Relaxed structures from a DFT study of the Frank partial of vacancy type in C (Fd-3m)

They can include metastable forms and reference structures, such as a clean host or a free molecule. Learned potentials proposed many of the starting structures, and made any amorphous part.

A clean dipole's atoms and cell (C312), relaxed in r2SCAN:
312
Lattice="14.0482 -13.3437 -1.1339 12.4616 13.3437 1.3545 0 0 5.0343" pbc="T T T"
C 7.337 -2.433 0.033
C 15.822 -1.26 0.038
C 7.519 -0.96 -0.017
C 8.985 -0.752 0.014
C 14.574 -9.39 0.146
C 10.12 -9.346 0.119
C 11.609 -8.886 0.124
C 11.624 -7.342 0.11
C 16.052 -7.271 0.148
C 13.099 -6.848 0.117
C 8.692 -6.64 0.082
C 13.102 -5.325 0.103
C 8.718 -5.119 0.075
C 14.554 -4.797 0.11
C 10.202 -4.748 0.08
C 5.772 -4.235 0.07
C 10.239 -3.256 0.067
C 14.527 -3.291 0.09
C 11.679 -2.786 0.071
C 5.832 -2.655 0.09
C 15.944 -2.739 0.09
C 2.842 -1.837 0.05
C 11.709 -1.273 0.054
C 13.085 -0.767 0.054
C 13.087 -11.492 0.157
C 14.575 -10.946 0.153
C 16.055 -8.818 0.157
C 17.525 -6.66 0.166
C 17.508 -5.116 0.151
C 21.902 -4.65 0.241
C 18.978 -4.441 0.173
C 18.932 -2.89 0.16
C 23.357 -2.446 0.276
C 20.389 -2.107 0.301
C 24.835 -0.275 0.283
C 23.347 0.238 0.319
C 5.016 0.39 0.466
C 20.42 -0.415 0.552
C 19.019 0.079 1.045
C 3.524 0.468 1.126
C 17.938 -1.044 1.246
C 10.917 -5.285 1.347
C 6.501 -4.844 1.328
C 7.993 -4.537 1.323
C 12.383 -3.302 1.337
C 8.048 -3.033 1.314
C 13.805 -2.793 1.339
C 9.544 -2.723 1.315
C 3.63 -2.372 1.317
C 9.651 -1.258 1.288
C 13.765 -1.276 1.314
C 11.031 -0.763 1.3
C 15.136 -0.763 1.298
C 7.163 -0.306 1.279
C 0.549 -0.247 1.29
C 11 0.749 1.307
C 15.116 0.748 1.287
C 8.16 0.989 1.305
C 16.505 1.231 1.254
C 12.374 1.267 1.31
C 3.463 2.02 1.306
C 7.932 2.462 1.341
C 16.611 2.694 1.312
C 12.331 2.783 1.328
C 18.115 2.987 1.327
C 9.408 3.145 1.337
C 13.758 3.29 1.328
C 9.363 4.661 1.346
C 13.763 4.803 1.346
C 6.415 4.875 1.344
C 6.408 6.441 1.338
C 15.324 -11.454 1.413
C 12.338 -10.971 1.41
C 12.346 -9.413 1.392
C 16.793 -9.3 1.428
C 13.833 -8.89 1.396
C 9.397 -8.768 1.362
C 13.836 -7.349 1.385
C 9.419 -7.218 1.351
C 18.262 -7.119 1.44
C 10.898 -6.803 1.359
C 15.31 -6.794 1.395
C 15.298 -5.268 1.38
C 12.377 -4.814 1.353
C 16.76 -4.675 1.393
C 16.711 -3.166 1.368
C 18.166 -2.504 1.373
C 5.219 -2.005 1.387
C 4.958 2.603 1.393
C 4.962 4.191 1.355
C 18.162 4.496 1.365
C 19.652 4.805 1.419
C 10.83 5.263 1.35
C 15.227 5.267 1.353
C 19.673 6.353 1.424
C 10.818 6.797 1.363
C 15.245 6.788 1.371
C 7.866 7.12 1.358
C 16.727 7.193 1.387
C 12.298 7.35 1.368
C 16.752 8.748 1.401
C 12.3 8.896 1.382
C 9.324 9.32 1.386
C 13.795 9.416 1.387
C 13.802 10.979 1.397
C 10.798 11.47 1.402
C 18.268 -8.684 1.457
C 19.723 -6.449 1.454
C 19.712 -4.886 1.45
C 21.162 -4.183 1.503
C 21.135 -2.578 1.544
C 22.611 -1.945 1.547
C 5.727 -0.337 1.534
C 25.569 0.259 1.531
C 21.057 1.96 1.51
C 22.556 2.407 1.499
C 22.614 -0.306 1.615
C 21.147 0.175 1.714
C 18.603 0.907 2.41
C 2.868 -1.839 2.548
C 7.647 -1.003 2.53
C 17.16 -0.721 2.512
C 2.855 -0.217 2.49
C 1.316 0.292 2.52
C 8.983 0.691 2.55
C 17.147 0.723 2.482
C 10.12 -9.346 2.636
C 11.609 -8.886 2.641
C 11.624 -7.342 2.627
C 13.099 -6.848 2.634
C 8.692 -6.639 2.598
C 13.103 -5.325 2.621
C 8.717 -5.117 2.591
C 14.554 -4.797 2.628
C 10.201 -4.747 2.596
C 5.778 -4.234 2.597
C 10.237 -3.254 2.584
C 14.528 -3.291 2.607
C 11.677 -2.785 2.588
C 5.847 -2.657 2.621
C 15.944 -2.74 2.608
C 7.367 -2.447 2.59
C 11.7 -1.273 2.571
C 15.823 -1.26 2.555
C 9.054 -0.76 2.553
C 13.08 -0.767 2.57
C 13.056 0.757 2.567
C 10.313 1.246 2.565
C 14.441 1.259 2.557
C 18.827 2.374 2.577
C 2.74 2.476 2.563
C 10.182 2.725 2.589
C 14.466 2.77 2.58
C 7.182 2.868 2.614
C 15.914 3.231 2.58
C 11.604 3.282 2.592
C 7.148 4.426 2.604
C 15.946 4.724 2.607
C 11.578 4.792 2.605
C 8.618 5.107 2.608
C 17.434 5.082 2.625
C 13.035 5.319 2.609
C 17.456 6.609 2.646
C 8.603 6.657 2.616
C 13.038 6.847 2.624
C 10.075 7.276 2.624
C 14.521 7.337 2.632
C 10.067 8.832 2.639
C 14.54 8.891 2.645
C 11.554 9.4 2.643
C 13.087 -11.492 2.671
C 14.574 -10.948 2.669
C 14.574 -9.39 2.662
C 16.054 -8.812 2.673
C 16.051 -7.268 2.664
C 17.525 -6.658 2.684
C 17.508 -5.116 2.668
C 18.978 -4.441 2.69
C 18.932 -2.89 2.677
C 5.738 2.094 2.692
C 20.337 2.598 2.708
C 20.383 4.193 2.7
C 18.938 6.953 2.674
C 16.043 9.348 2.657
C 11.546 10.959 2.655
C 13.044 11.502 2.651
C 21.902 -4.65 2.758
C 23.356 -2.446 2.793
C 20.389 -2.107 2.818
C 24.828 -0.275 2.801
C 23.344 0.238 2.837
C 23.304 1.857 2.775
C 5.793 0.375 3.004
C 20.42 -0.415 3.069
C 19.019 0.079 3.562
C 7.135 -0.11 3.657
C 6.503 -4.849 3.847
C 7.997 -4.543 3.846
C 8.056 -3.044 3.837
C 9.548 -2.725 3.839
C 3.59 -2.415 3.834
C 9.66 -1.258 3.821
C 13.764 -1.277 3.83
C 17.938 -1.044 3.763
C 11.036 -0.764 3.832
C 15.136 -0.763 3.815
C 0.559 -0.249 3.797
C 3.452 0.31 3.781
C 10.997 0.748 3.83
C 15.116 0.747 3.803
C 8.198 1.01 3.798
C 16.505 1.231 3.771
C 12.371 1.267 3.831
C 3.489 1.968 3.819
C 16.611 2.694 3.829
C 12.33 2.783 3.846
C 18.115 2.987 3.844
C 13.758 3.29 3.846
C 15.314 -11.45 3.93
C 12.339 -10.972 3.927
C 12.346 -9.413 3.909
C 16.792 -9.296 3.935
C 13.833 -8.891 3.914
C 9.397 -8.768 3.879
C 13.837 -7.35 3.902
C 9.419 -7.217 3.868
C 10.898 -6.803 3.876
C 15.31 -6.795 3.913
C 10.917 -5.285 3.864
C 15.298 -5.269 3.898
C 12.377 -4.814 3.87
C 16.76 -4.674 3.91
C 12.383 -3.302 3.854
C 16.711 -3.166 3.885
C 13.804 -2.793 3.855
C 18.166 -2.504 3.891
C 5.079 -1.999 3.899
C 7.948 2.473 3.853
C 4.96 2.583 3.897
C 9.411 3.15 3.856
C 4.957 4.186 3.862
C 18.162 4.496 3.882
C 9.366 4.663 3.864
C 13.763 4.803 3.863
C 19.652 4.805 3.936
C 6.414 4.872 3.86
C 10.831 5.265 3.868
C 15.227 5.267 3.87
C 6.407 6.439 3.856
C 19.673 6.353 3.94
C 10.819 6.797 3.88
C 15.245 6.789 3.888
C 7.865 7.119 3.876
C 16.728 7.194 3.904
C 12.298 7.351 3.885
C 16.754 8.751 3.92
C 12.301 8.898 3.898
C 9.323 9.319 3.903
C 13.798 9.419 3.902
C 13.808 10.984 3.905
C 10.796 11.47 3.92
C 18.27 -8.688 3.972
C 18.263 -7.121 3.956
C 19.723 -6.449 3.971
C 19.711 -4.886 3.967
C 21.162 -4.183 4.02
C 4.857 -0.21 4.042
C 25.573 0.259 4.037
C 21.057 1.96 4.027
C 22.556 2.407 4.017
C 21.135 -2.578 4.062
C 22.611 -1.945 4.064
C 22.614 -0.306 4.133
C 21.147 0.175 4.232
C 18.603 0.907 4.928
C 17.16 -0.721 5.029
C 2.714 -0.186 5.026
C 17.146 0.723 4.999
C 1.262 0.291 5.055
C 8.95 0.69 5.073
C 13.06 0.757 5.084
C 10.297 1.241 5.09
C 14.442 1.26 5.073
C 18.827 2.374 5.095
C 2.745 2.491 5.069
C 10.178 2.723 5.108
C 7.176 2.846 5.129
C 14.467 2.77 5.097
C 15.914 3.231 5.097
C 11.602 3.28 5.11
C 7.141 4.418 5.121
C 15.946 4.724 5.124
C 11.576 4.79 5.123
C 8.617 5.104 5.125
C 17.434 5.082 5.142
C 13.033 5.317 5.126
C 8.602 6.656 5.133
C 13.036 6.844 5.141
C 10.076 7.275 5.141
C 14.515 7.332 5.149
C 5.629 2.095 5.198
C 20.337 2.598 5.225
C 20.383 4.193 5.218
C 17.456 6.609 5.163
C 18.939 6.951 5.192
C 10.068 8.832 5.157
C 14.532 8.881 5.162
C 16.021 9.333 5.176
C 11.555 9.4 5.16
C 11.549 10.959 5.171
C 13.052 11.503 5.166
C 23.305 1.857 5.292
